Relaxed structures from a DFT study of these cases:
- tetrakis(dimethylamido)hafnium adsorbed on a full inhibitor layer of pivalic acid (bound by tBuCOOH → C5H9O2* + ½ H2; 3.4 per nm²) on bare Cu(111)
- the reaction Hf(NMe2)4 → C8H23HfN4* + H* (by C-H scission; Hf(NMe2)4 = tetrakis(dimethylamido)hafnium) at a full inhibitor layer of pivalic acid (bound by tBuCOOH → C5H9O2* + ½ H2; 3.4 per nm²) on bare Cu(111)
- the reaction [C5H9O2]* + Hf(NMe2)4 → NMe2* + [C5H9O2]Hf(NMe2)3* (Hf(NMe2)4 = tetrakis(dimethylamido)hafnium) at a full inhibitor layer of pivalic acid (bound by tBuCOOH → C5H9O2* + ½ H2; 3.4 per nm²) on bare Cu(111)
- the reaction Hf(NMe2)4 → Hf(NMe2)3* + NMe2* (Hf(NMe2)4 = tetrakis(dimethylamido)hafnium) at a full inhibitor layer of pivalic acid (bound by tBuCOOH → C5H9O2* + ½ H2; 3.4 per nm²) on bare Cu(111)
- tetrakis(dimethylamido)hafnium adsorbed on a full inhibitor layer of pivalic acid (bound by tBuCOOH → C5H9O2* + ½ H2; 3.4 per nm²), less one molecule per cell, on bare Cu(111)
- the reaction Hf(NMe2)4 → C8H23HfN4* + H* (by C-H scission; Hf(NMe2)4 = tetrakis(dimethylamido)hafnium) at a full inhibitor layer of pivalic acid (bound by tBuCOOH → C5H9O2* + ½ H2; 3.4 per nm²), less one molecule per cell, on bare Cu(111)
- the reaction [C5H9O2]* + Hf(NMe2)4 → NMe2* + [C5H9O2]Hf(NMe2)3* (Hf(NMe2)4 = tetrakis(dimethylamido)hafnium) at a full inhibitor layer of pivalic acid (bound by tBuCOOH → C5H9O2* + ½ H2; 3.4 per nm²), less one molecule per cell, on bare Cu(111)

They can include metastable forms and reference structures, such as a clean host or a free molecule. Learned potentials proposed many of the starting structures, and made any amorphous part.

A slab (C28Cu108H60HfN4O8), relaxed in r2SCAN+rVV10 with the first 54 atoms held:
209
Lattice="13.0813 0 0 -6.5407 11.3288 0 0 0 27.5" pbc="T T F"
Cu 2.907 0 6
Cu 7.267 0 6
Cu 11.628 0 6
Cu 0.727 1.259 6
Cu 5.087 1.259 6
Cu 9.448 1.259 6
Cu -1.454 2.518 6
Cu 2.907 2.518 6
Cu 7.267 2.518 6
Cu 0.727 3.776 6
Cu 5.087 3.776 6
Cu 9.448 3.776 6
Cu -1.454 5.035 6
Cu 2.907 5.035 6
Cu 7.267 5.035 6
Cu -3.634 6.294 6
Cu 0.727 6.294 6
Cu 5.087 6.294 6
Cu -1.454 7.553 6
Cu 2.907 7.553 6
Cu 7.267 7.553 6
Cu -3.634 8.811 6
Cu 0.727 8.811 6
Cu 5.087 8.811 6
Cu -5.814 10.07 6
Cu -1.453 10.07 6
Cu 2.907 10.07 6
Cu 1.454 0 8.055
Cu 5.814 0 8.055
Cu 10.174 0 8.055
Cu -0.727 1.259 8.055
Cu 3.634 1.259 8.055
Cu 7.994 1.259 8.055
Cu 1.454 2.518 8.055
Cu 5.814 2.518 8.055
Cu 10.174 2.518 8.055
Cu -0.727 3.776 8.055
Cu 3.634 3.776 8.055
Cu 7.994 3.776 8.055
Cu -2.907 5.035 8.055
Cu 1.454 5.035 8.055
Cu 5.814 5.035 8.055
Cu -0.727 6.294 8.055
Cu 3.634 6.294 8.055
Cu 7.994 6.294 8.055
Cu -2.907 7.553 8.055
Cu 1.454 7.553 8.055
Cu 5.814 7.553 8.055
Cu -5.087 8.811 8.055
Cu -0.727 8.811 8.055
Cu 3.634 8.811 8.055
Cu -2.907 10.07 8.055
Cu 1.454 10.07 8.055
Cu 5.814 10.07 8.055
Cu 2.166 1.25 10.057
Cu 6.556 1.261 10.107
Cu 10.899 1.278 10.108
Cu -0.035 2.528 10.134
Cu 4.353 2.518 10.093
Cu 6.518 3.736 10.144
Cu 2.135 3.763 10.1
Cu -0.024 5.004 10.127
Cu 4.362 4.997 10.092
Cu 8.725 5.004 10.097
Cu -2.167 6.285 10.118
Cu 2.19 6.303 10.1
Cu 6.532 6.27 10.056
Cu -0.023 7.548 10.1
Cu -4.358 7.551 10.085
Cu -2.196 8.789 10.104
Cu 2.19 8.773 10.118
Cu 6.504 8.793 10.104
Cu -4.355 10.037 10.079
Cu 4.361 10.034 10.112
Cu 0.01 10.056 10.057
Cu -2.183 11.318 10.057
Cu 2.195 11.313 10.076
Cu 6.525 11.322 10.053
Cu 8.693 2.534 10.189
Cu 10.879 3.756 10.194
Cu 4.336 7.56 10.182
Cu 2.897 5.016 12.043
Cu 7.256 7.503 12.048
Cu -5.814 10.08 12.032
Cu -1.423 10.101 12.032
Cu 0.74 1.212 12.053
Cu 5.063 1.214 12.069
Cu 9.44 1.217 12.095
Cu 2.879 2.468 12.077
Cu 7.235 5.02 12.081
Cu 0.73 6.303 12.051
Cu 5.096 6.252 12.066
Cu 9.409 6.295 12.059
Cu 0.758 8.832 12.088
Cu 2.929 10.028 12.145
Cu -3.635 11.327 12.064
Cu 0.747 11.29 12.087
Cu 5.077 11.296 12.055
Cu 5.038 3.731 12.228
Cu 0.732 3.766 12.228
Cu -1.468 5.055 12.167
Cu -1.454 7.59 12.186
Cu -3.677 8.802 12.183
Cu 7.225 2.459 12.294
Cu 11.625 2.454 12.287
Cu 9.4 3.773 12.297
Cu 2.901 7.54 12.403
Cu 5.126 8.791 12.371
H 9.862 0.257 14.126
H 2.774 4.917 14.115
O -1.702 5.328 14.081
O -1.322 8.371 14.063
H -5.61 10.113 14.115
O 4.867 3.358 14.213
O 0.714 3.596 14.221
H 0.681 6.176 14.241
H 7.583 7.694 14.202
O -3.447 9.049 14.177
O -1.065 2.236 14.288
O 6.881 2.385 14.282
O 9.384 4.325 14.259
H 4.318 5.734 14.434
H 5.501 0.044 14.536
N 2.632 7.018 14.461
N 5.805 8.84 14.457
H 5.938 10.95 14.494
H 6.14 6.756 14.637
C -2.266 8.995 14.627
H 3.738 0.186 14.675
C -2.713 4.956 14.739
C 3.26 5.726 14.697
H 0.727 7.904 14.654
C 6.54 10.066 14.716
C -0.034 2.757 14.801
C 5.864 2.886 14.834
C 1.223 6.95 14.816
C 6.653 7.704 14.802
H 1.494 0.683 14.936
H 8.321 0.543 14.957
C 9.382 0.314 15.116
Hf 3.8 8.679 15.082
C -1.889 11.283 15.222
H 2.486 2.092 15.286
H 9.843 1.17 15.626
C 1.734 1.421 15.704
H 3.17 5.422 15.745
H 0.237 9.758 15.75
H 7.279 4.658 15.755
C -1.937 9.875 15.835
H 6.876 10.12 15.761
H 1.098 6.665 15.869
H -3.56 7.31 15.869
H 6.967 7.76 15.851
N 3.042 10.407 15.854
H 4.777 0.691 16.011
C 0.495 2.216 16.148
H 8.309 6.073 16.132
H -1.192 6.825 16.067
H 12.053 0.641 16.224
C -2.73 5.336 16.225
H 5.667 5.261 16.198
C 5.91 3.104 16.36
C 6.447 4.54 16.449
H -0.575 5.221 16.392
C 9.289 6.413 16.439
H 3.806 3.61 16.479
C -0.577 9.577 16.455
H -4.019 9.881 16.468
H 2.162 0.899 16.562
H 7.851 2.151 16.554
H 1.529 4.084 16.562
C -1.381 5.91 16.624
H 10.723 3.29 16.815
H 9.025 3.732 16.817
H -0.504 8.551 16.814
C -0.488 1.31 16.889
N 4.177 7.87 16.92
C -3.024 9.802 16.907
H 6.505 1.122 17.011
C 6.879 2.145 17.04
C 10.023 4.092 17.044
C 4.552 3.067 17.053
C 0.969 3.318 17.098
H 4.184 2.054 17.214
H 2.496 6.634 17.234
H 5.797 9.208 17.16
C 2.681 10.622 17.247
H -0.433 10.236 17.313
H 1.667 11.024 17.336
H 11.856 1.892 17.441
H 6.797 4.752 17.463
H -3.838 6.675 17.5
H -2.963 8.865 17.461
H 0.058 0.708 17.621
H 0.133 3.787 17.617
H -2.887 10.621 17.618
H 9.896 0.025 17.718
H -1.368 6.13 17.696
C 3.39 6.983 17.748
C 5.241 8.451 17.718
H 2.728 9.693 17.813
H 1.624 2.88 17.856
H 4.645 3.541 18.035
H 7.005 2.429 18.088
H 10.083 4.316 18.113
H 3.965 6.099 18.065
H 5.957 7.688 18.058
H 4.839 8.945 18.615
H 3.061 7.495 18.666

A slab (C28Cu108H60HfN4O8), relaxed in r2SCAN+rVV10 with the first 54 atoms held:
209
Lattice="13.0813 0 0 -6.5407 11.3288 0 0 0 27.5" pbc="T T F"
Cu 2.907 0 6
Cu 7.267 0 6
Cu 11.628 0 6
Cu 0.727 1.259 6
Cu 5.087 1.259 6
Cu 9.448 1.259 6
Cu -1.454 2.518 6
Cu 2.907 2.518 6
Cu 7.267 2.518 6
Cu 0.727 3.776 6
Cu 5.087 3.776 6
Cu 9.448 3.776 6
Cu -1.454 5.035 6
Cu 2.907 5.035 6
Cu 7.267 5.035 6
Cu -3.634 6.294 6
Cu 0.727 6.294 6
Cu 5.087 6.294 6
Cu -1.454 7.553 6
Cu 2.907 7.553 6
Cu 7.267 7.553 6
Cu -3.634 8.811 6
Cu 0.727 8.811 6
Cu 5.087 8.811 6
Cu -5.814 10.07 6
Cu -1.453 10.07 6
Cu 2.907 10.07 6
Cu 1.454 0 8.055
Cu 5.814 0 8.055
Cu 10.174 0 8.055
Cu -0.727 1.259 8.055
Cu 3.634 1.259 8.055
Cu 7.994 1.259 8.055
Cu 1.454 2.518 8.055
Cu 5.814 2.518 8.055
Cu 10.174 2.518 8.055
Cu -0.727 3.776 8.055
Cu 3.634 3.776 8.055
Cu 7.994 3.776 8.055
Cu -2.907 5.035 8.055
Cu 1.454 5.035 8.055
Cu 5.814 5.035 8.055
Cu -0.727 6.294 8.055
Cu 3.634 6.294 8.055
Cu 7.994 6.294 8.055
Cu -2.907 7.553 8.055
Cu 1.454 7.553 8.055
Cu 5.814 7.553 8.055
Cu -5.087 8.811 8.055
Cu -0.727 8.811 8.055
Cu 3.634 8.811 8.055
Cu -2.907 10.07 8.055
Cu 1.454 10.07 8.055
Cu 5.814 10.07 8.055
Cu -0.006 10.052 10.049
Cu 2.169 1.247 10.066
Cu 6.543 1.271 10.083
Cu 10.916 1.278 10.105
Cu -0.019 2.523 10.139
Cu 4.351 2.508 10.065
Cu 8.708 2.521 10.118
Cu 2.141 3.76 10.09
Cu 6.551 3.762 10.128
Cu -0.018 5.003 10.124
Cu 4.354 5.027 10.053
Cu 8.702 5.006 10.133
Cu -2.172 6.284 10.13
Cu 2.179 6.306 10.092
Cu 6.545 6.251 10.097
Cu -0.037 7.54 10.099
Cu -4.361 7.552 10.087
Cu -2.2 8.78 10.127
Cu 6.505 8.791 10.099
Cu -4.351 10.038 10.092
Cu -2.187 11.314 10.065
Cu 2.194 11.301 10.09
Cu 6.531 11.316 10.054
Cu 10.9 3.759 10.161
Cu 4.338 7.565 10.167
Cu 2.201 8.796 10.158
Cu 4.342 10.036 10.16
Cu 2.917 5.005 12.038
Cu 7.262 10.074 12.046
Cu 0.696 11.299 12.028
Cu 0.761 1.205 12.069
Cu 5.046 1.241 12.093
Cu 9.466 1.238 12.051
Cu 2.909 2.476 12.096
Cu 5.028 3.743 12.061
Cu 0.718 6.303 12.054
Cu 5.064 6.26 12.057
Cu 9.403 6.299 12.069
Cu 7.252 7.506 12.058
Cu 0.711 8.814 12.054
Cu -1.458 10.107 12.059
Cu -3.633 11.327 12.098
Cu 5.105 11.308 12.064
Cu 7.24 2.447 12.184
Cu 9.448 3.748 12.161
Cu 0.766 3.777 12.212
Cu -1.45 5.068 12.167
Cu -3.69 8.805 12.202
Cu -1.395 2.46 12.298
Cu 7.207 4.997 12.281
Cu 2.86 7.503 12.344
Cu -1.466 7.61 12.271
Cu 5.13 8.781 12.342
Cu 2.895 10.091 12.31
O 9.551 3.908 14.1
O -1.719 5.228 14.102
O 7.059 2.396 14.17
O 0.871 3.663 14.204
O -3.62 8.918 14.197
H 7.171 0.049 14.304
H 9.161 1.398 14.297
O -0.906 2.314 14.336
O 6.684 4.597 14.26
O -1.501 8.215 14.257
H 2.857 4.956 14.395
H 7.482 7.723 14.388
H 4.366 5.87 14.519
H 0.751 5.98 14.542
N 2.592 7.043 14.457
N 5.654 8.786 14.475
H 0.707 9.621 14.505
H -5.767 10.079 14.468
N 2.586 10.609 14.502
H 0.587 7.729 14.649
H 5.758 10.908 14.553
H 10.725 0.668 14.674
C -2.68 4.644 14.67
H 6.068 6.708 14.672
C 0.124 2.855 14.826
C 6.703 3.443 14.777
C 3.324 5.844 14.847
C -2.51 8.758 14.784
Hf 3.597 8.84 14.802
C 1.166 10.562 14.816
C 9.658 0.592 14.858
C 1.215 6.893 14.939
C 6.507 7.677 14.894
C 6.302 10.024 14.894
H 2.444 1.782 15.111
H 4.631 1.978 15.111
H -2.89 11.266 15.1
H 1.225 0.522 15.166
H 4.139 3.66 15.178
H -1.16 10.98 15.181
C 1.688 1.319 15.742
C 4.617 2.865 15.743
H 8.205 5.681 15.711
H -3.617 6.913 15.73
C -2.09 10.894 15.739
H 9.47 0.81 15.918
H 3.294 5.704 15.937
H 0.995 10.693 15.892
H 1.208 6.81 16.037
H 6.717 7.736 15.972
H 6.392 10.065 15.99
C 0.656 2.361 16.189
C 6.044 3.242 16.156
C 10.183 4.91 16.153
C 9.115 6.004 16.214
C -2.367 9.445 16.152
H 6.719 1.192 16.338
H 8.735 3.348 16.318
H -1.231 6.27 16.299
H 2.095 3.974 16.353
H 5.722 5.366 16.428
H -0.305 8.788 16.424
H -4.503 9.759 16.376
H 12.04 1.029 16.507
H 4.517 0.194 16.627
H 2.17 0.883 16.618
H 4.021 2.657 16.632
H 10.356 2.827 16.718
H -0.849 4.606 16.693
C 9.651 3.65 16.813
C -1.607 5.377 16.794
H 4.715 7.137 16.901
N 3.569 8.911 16.852
C 6.607 2.072 16.963
C 1.401 3.431 16.987
C 6.02 4.5 17.013
C -1.214 8.927 17.005
C -3.658 9.417 16.968
C -0.386 1.687 17.076
H 8.881 6.232 17.258
H -3.877 8.419 17.342
H 2.481 10.666 17.269
H 7.565 2.3 17.424
H 0.734 4.148 17.462
H 6.996 4.706 17.451
H -1.465 7.979 17.479
H -0.998 2.421 17.599
C 4.244 7.851 17.579
H 0.126 1.089 17.835
H 5.905 1.834 17.768
H 1.97 2.943 17.784
H 5.304 4.37 17.83
H -1.006 9.65 17.799
C 2.986 9.85 17.784
H -3.547 10.08 17.83
H 9.452 3.827 17.874
H -1.758 5.582 17.858
H 3.547 7.285 18.216
H 5.036 8.249 18.232
H 2.25 9.361 18.44
H 3.754 10.296 18.435

A slab (C20Cu108H36O8), relaxed in r2SCAN+rVV10 with the first 54 atoms held:
172
Lattice="13.0813 0 0 -6.5407 11.3288 0 0 0 25" pbc="T T F"
Cu 2.907 0 6
Cu 7.267 0 6
Cu 11.628 0 6
Cu 0.727 1.259 6
Cu 5.087 1.259 6
Cu 9.448 1.259 6
Cu -1.454 2.518 6
Cu 2.907 2.518 6
Cu 7.267 2.518 6
Cu 0.727 3.776 6
Cu 5.087 3.776 6
Cu 9.448 3.776 6
Cu -1.454 5.035 6
Cu 2.907 5.035 6
Cu 7.267 5.035 6
Cu -3.634 6.294 6
Cu 0.727 6.294 6
Cu 5.087 6.294 6
Cu -1.454 7.553 6
Cu 2.907 7.553 6
Cu 7.267 7.553 6
Cu -3.634 8.811 6
Cu 0.727 8.811 6
Cu 5.087 8.811 6
Cu -5.814 10.07 6
Cu -1.453 10.07 6
Cu 2.907 10.07 6
Cu 1.454 0 8.056
Cu 5.814 0 8.056
Cu 10.174 0 8.056
Cu -0.727 1.259 8.056
Cu 3.634 1.259 8.056
Cu 7.994 1.259 8.056
Cu 1.454 2.518 8.056
Cu 5.814 2.518 8.056
Cu 10.174 2.518 8.056
Cu -0.727 3.776 8.056
Cu 3.634 3.776 8.056
Cu 7.994 3.776 8.056
Cu -2.907 5.035 8.056
Cu 1.454 5.035 8.056
Cu 5.814 5.035 8.056
Cu -0.727 6.294 8.056
Cu 3.634 6.294 8.056
Cu 7.994 6.294 8.056
Cu -2.907 7.553 8.056
Cu 1.454 7.553 8.056
Cu 5.814 7.553 8.056
Cu -5.087 8.811 8.056
Cu -0.727 8.811 8.056
Cu 3.634 8.811 8.056
Cu -2.907 10.07 8.056
Cu 1.454 10.07 8.056
Cu 5.814 10.07 8.056
Cu 2.17 1.247 10.069
Cu 6.55 1.269 10.12
Cu 10.894 1.261 10.106
Cu -0.025 2.517 10.126
Cu 4.354 2.503 10.069
Cu 2.144 3.762 10.117
Cu 6.55 3.764 10.121
Cu 10.884 3.759 10.15
Cu 4.358 5.032 10.078
Cu 8.708 5.016 10.121
Cu -2.165 6.274 10.119
Cu 2.174 6.283 10.077
Cu 6.541 6.275 10.099
Cu -0.016 7.535 10.104
Cu 4.358 7.542 10.091
Cu -4.357 7.559 10.118
Cu -2.198 8.782 10.121
Cu 2.173 8.792 10.092
Cu 6.525 8.801 10.08
Cu -4.356 10.032 10.125
Cu -0.002 10.049 10.077
Cu 4.346 10.059 10.087
Cu -2.188 11.312 10.068
Cu 2.176 11.314 10.08
Cu 6.525 11.315 10.079
Cu 8.701 2.521 10.159
Cu -0.014 4.996 10.153
Cu 5.012 3.755 12.049
Cu 0.751 1.183 12.057
Cu 5.051 1.227 12.104
Cu 9.403 1.194 12.108
Cu 2.916 2.481 12.101
Cu 2.906 5.031 12.111
Cu 0.781 6.272 12.1
Cu 5.046 6.307 12.127
Cu 9.421 6.319 12.079
Cu 2.908 7.542 12.136
Cu 7.246 7.585 12.103
Cu 0.758 8.805 12.126
Cu 5.071 8.795 12.135
Cu 2.901 10.041 12.138
Cu 7.239 10.05 12.119
Cu -1.438 10.106 12.053
Cu -3.639 11.32 12.103
Cu 0.726 11.293 12.115
Cu 5.068 11.266 12.117
Cu 11.595 2.447 12.174
Cu 9.412 3.753 12.193
Cu -1.437 5.029 12.177
Cu 7.24 5.071 12.159
Cu -1.43 7.542 12.16
Cu 7.205 2.481 12.271
Cu 0.751 3.726 12.266
Cu -3.642 8.814 12.3
O 6.544 5.07 14.008
O -1.068 8.108 14.02
O 11.84 2.018 14.095
O 0.795 2.947 14.132
O 9.458 4.042 14.118
O -1.646 5.1 14.107
O 6.586 2.836 14.16
O -3.067 9.094 14.223
C -0.102 2.19 14.615
C 6.275 3.981 14.6
C -1.897 8.843 14.636
C -2.673 4.651 14.687
H -5.189 11.194 14.701
H 3.545 3.813 14.812
H -0.692 11.297 14.84
H 2.329 1.253 15.213
H 4.131 0.034 15.274
H 4.333 2.29 15.266
H 5.503 11.017 15.398
C 1.528 0.579 15.515
H 4.567 6.001 15.463
H 0.701 9.347 15.497
C 4.13 3.311 15.591
C -1.426 11.042 15.613
H -3.738 6.865 15.768
C 0.259 1.367 15.859
C 5.44 4.056 15.883
H 8.189 5.537 15.876
C -1.421 9.537 15.918
C 12.225 0.388 16.217
C -2.828 4.921 16.18
H -1.288 6.434 16.247
C 5.125 5.502 16.258
C 9.108 5.939 16.301
C -0.005 9.111 16.296
H 1.852 0.011 16.389
H 11.286 0.897 16.43
H 8.997 3.169 16.428
H 6.032 6.079 16.444
H 5.375 0.268 16.517
H 3.522 3.278 16.497
H 0.062 8.041 16.495
H -0.702 4.825 16.617
H 6.505 2.356 16.722
H 1.271 3.081 16.732
H 10.691 2.896 16.817
C -1.543 5.505 16.753
H -3.425 9.472 16.757
C 9.878 3.618 16.885
C 0.565 2.307 17.031
C 6.179 3.351 17.024
C -2.402 9.246 17.058
H 5.977 11.142 17.1
H 4.516 5.514 17.165
H 0.303 9.649 17.196
H 7.054 3.922 17.338
H -0.339 2.788 17.406
H 8.94 6.184 17.353
H -2.355 8.201 17.364
H -1.665 5.7 17.822
H 1.003 1.732 17.851
H 5.511 3.257 17.884
H 9.677 3.809 17.942
H -2.144 9.863 17.922

A slab (C28Cu108H60HfN4O8), relaxed in r2SCAN+rVV10 with the first 54 atoms held:
209
Lattice="13.0813 0 0 -6.5407 11.3288 0 0 0 27.5" pbc="T T F"
Cu 2.907 0 6
Cu 7.267 0 6
Cu 11.628 0 6
Cu 0.727 1.259 6
Cu 5.087 1.259 6
Cu 9.448 1.259 6
Cu -1.454 2.518 6
Cu 2.907 2.518 6
Cu 7.267 2.518 6
Cu 0.727 3.776 6
Cu 5.087 3.776 6
Cu 9.448 3.776 6
Cu -1.454 5.035 6
Cu 2.907 5.035 6
Cu 7.267 5.035 6
Cu -3.634 6.294 6
Cu 0.727 6.294 6
Cu 5.087 6.294 6
Cu -1.454 7.553 6
Cu 2.907 7.553 6
Cu 7.267 7.553 6
Cu -3.634 8.811 6
Cu 0.727 8.811 6
Cu 5.087 8.811 6
Cu -5.814 10.07 6
Cu -1.453 10.07 6
Cu 2.907 10.07 6
Cu 1.454 0 8.055
Cu 5.814 0 8.055
Cu 10.174 0 8.055
Cu -0.727 1.259 8.055
Cu 3.634 1.259 8.055
Cu 7.994 1.259 8.055
Cu 1.454 2.518 8.055
Cu 5.814 2.518 8.055
Cu 10.174 2.518 8.055
Cu -0.727 3.776 8.055
Cu 3.634 3.776 8.055
Cu 7.994 3.776 8.055
Cu -2.907 5.035 8.055
Cu 1.454 5.035 8.055
Cu 5.814 5.035 8.055
Cu -0.727 6.294 8.055
Cu 3.634 6.294 8.055
Cu 7.994 6.294 8.055
Cu -2.907 7.553 8.055
Cu 1.454 7.553 8.055
Cu 5.814 7.553 8.055
Cu -5.087 8.811 8.055
Cu -0.727 8.811 8.055
Cu 3.634 8.811 8.055
Cu -2.907 10.07 8.055
Cu 1.454 10.07 8.055
Cu 5.814 10.07 8.055
Cu 13.066 0.01 10.127
Cu 2.167 1.259 10.115
Cu 6.54 1.263 10.098
Cu 10.908 1.274 10.115
Cu 4.344 2.526 10.144
Cu 8.699 2.489 10.136
Cu 2.163 3.744 10.149
Cu 6.528 3.749 10.14
Cu 10.901 3.746 10.097
Cu 0.001 4.999 10.093
Cu 4.372 5 10.12
Cu 8.715 5.021 10.073
Cu -2.191 6.289 10.068
Cu 2.175 6.274 10.077
Cu 6.528 6.28 10.08
Cu -0.006 7.544 10.097
Cu 4.346 7.535 10.069
Cu 8.713 7.546 10.079
Cu -2.18 8.821 10.122
Cu 2.158 8.813 10.137
Cu 6.528 8.798 10.067
Cu -0.02 10.036 10.124
Cu -4.369 10.06 10.069
Cu 4.353 10.056 10.063
Cu -2.171 11.311 10.106
Cu 2.178 11.312 10.068
Cu -0.003 2.504 10.188
Cu 5.091 1.231 12.084
Cu 9.442 1.216 12.144
Cu 9.418 3.788 12.091
Cu -1.497 5.071 12.054
Cu 2.922 5.06 12.102
Cu 7.287 5.071 12.086
Cu 0.731 6.276 12.08
Cu 5.096 6.312 12.117
Cu 9.43 6.293 12.12
Cu -1.491 7.526 12.101
Cu 2.929 7.529 12.112
Cu 7.262 7.538 12.122
Cu -3.667 8.78 12.125
Cu 5.084 8.773 12.086
Cu 7.257 10.013 12.072
Cu -3.642 11.259 12.063
Cu 0.727 11.3 12.054
Cu 5.047 11.286 12.134
Cu 0.707 1.194 12.213
Cu 2.915 2.492 12.199
Cu 7.273 2.472 12.231
Cu 11.592 2.545 12.246
Cu 0.733 3.802 12.216
Cu 0.725 8.748 12.202
Cu 2.909 10.044 12.161
Cu 5.099 3.799 12.26
Cu -1.482 10.049 12.262
H 3.593 11.306 13.126
O 2.952 2.124 14.144
O 0.978 1.066 14.2
O 7.19 2.568 14.225
O -1.49 3.076 14.22
O 5.475 4.016 14.233
O 0.499 4.111 14.174
O 0.477 8.64 14.182
O -1.087 10.245 14.249
H 5.59 8.95 14.386
H 11.957 0.706 14.548
H 6.76 10.27 14.597
C 2.045 1.488 14.738
C -0.6 3.824 14.723
C 6.475 3.462 14.767
C -0.158 9.569 14.762
H -2.412 5.709 14.872
H 3.86 7.624 14.93
H -0.837 6.5 15.026
H 8.78 4.655 15.076
H 7.514 5.885 15.117
C 6.058 9.623 15.125
H 1.803 11.257 15.191
C 11.305 0.249 15.284
H 2.267 7.067 15.411
H 2.395 9.614 15.432
C -1.574 5.885 15.55
H 3.668 5.99 15.559
H -2.853 10.88 15.567
H 10.484 0.841 15.678
C 7.994 5.09 15.697
C 3.33 7.027 15.681
H -4.52 10.329 15.719
N 5.013 10.411 15.773
H 6.595 9.014 15.853
C 1.8 10.411 15.887
C -0.94 4.562 16.027
H 6.04 0.586 16.137
C 6.972 4.018 16.11
C 2.286 1.103 16.199
H 4.249 2.012 16.202
H 1.049 5.392 16.216
C 0.367 9.934 16.157
C -3.763 10.978 16.159
H 10.269 3.509 16.286
H 8.346 2.351 16.359
H 5.435 5.515 16.383
H -1.945 6.447 16.413
H 8.457 5.534 16.584
H 0.867 7.865 16.6
H 0.371 0.296 16.842
C 3.343 2.021 16.804
H 0.406 2.056 16.752
H 2.979 3.051 16.836
C 0.307 4.895 16.839
H 2.235 10.76 16.833
C -0.408 11.063 16.811
C -1.938 3.777 16.871
C 5.854 4.664 16.915
C 0.991 1.174 17.011
C 7.649 2.941 16.955
N 3.594 7.531 17.022
H 5.052 3.953 17.113
C 0.35 8.703 17.061
H -1.403 10.741 17.102
H -3.57 10.629 17.178
H -1.49 2.858 17.259
H 0.769 4.006 17.272
H 6.559 7.282 17.315
H -0.679 8.398 17.267
H 6.906 2.268 17.381
Hf 4.282 9.334 17.532
H 6.661 0.054 17.714
H -2.258 4.38 17.725
H 0.032 5.563 17.661
H 7.95 8.297 17.74
H 3.583 1.701 17.823
H 8.195 3.411 17.778
H 6.247 5.013 17.874
H 3.583 5.653 17.992
H 0.832 8.935 18.014
H 10.87 0.62 18.146
H 1.225 1.218 18.079
C 3.164 6.661 18.101
C 6.979 7.918 18.094
H 2.073 6.571 18.159
N 6.076 9.003 18.424
H 9.233 1.002 18.685
C 10.124 0.403 18.928
H 7.178 7.282 18.97
N 3.296 10.312 18.994
H 3.519 7.054 19.065
H -5.476 10.2 19.247
C 6.616 9.799 19.508
H 5.965 10.642 19.743
H 10.544 0.783 19.87
H 1.408 10.478 19.927
H 2.193 8.899 20.071
C 2.378 9.974 20.053
H 6.737 9.2 20.423
H 2.774 10.268 21.035
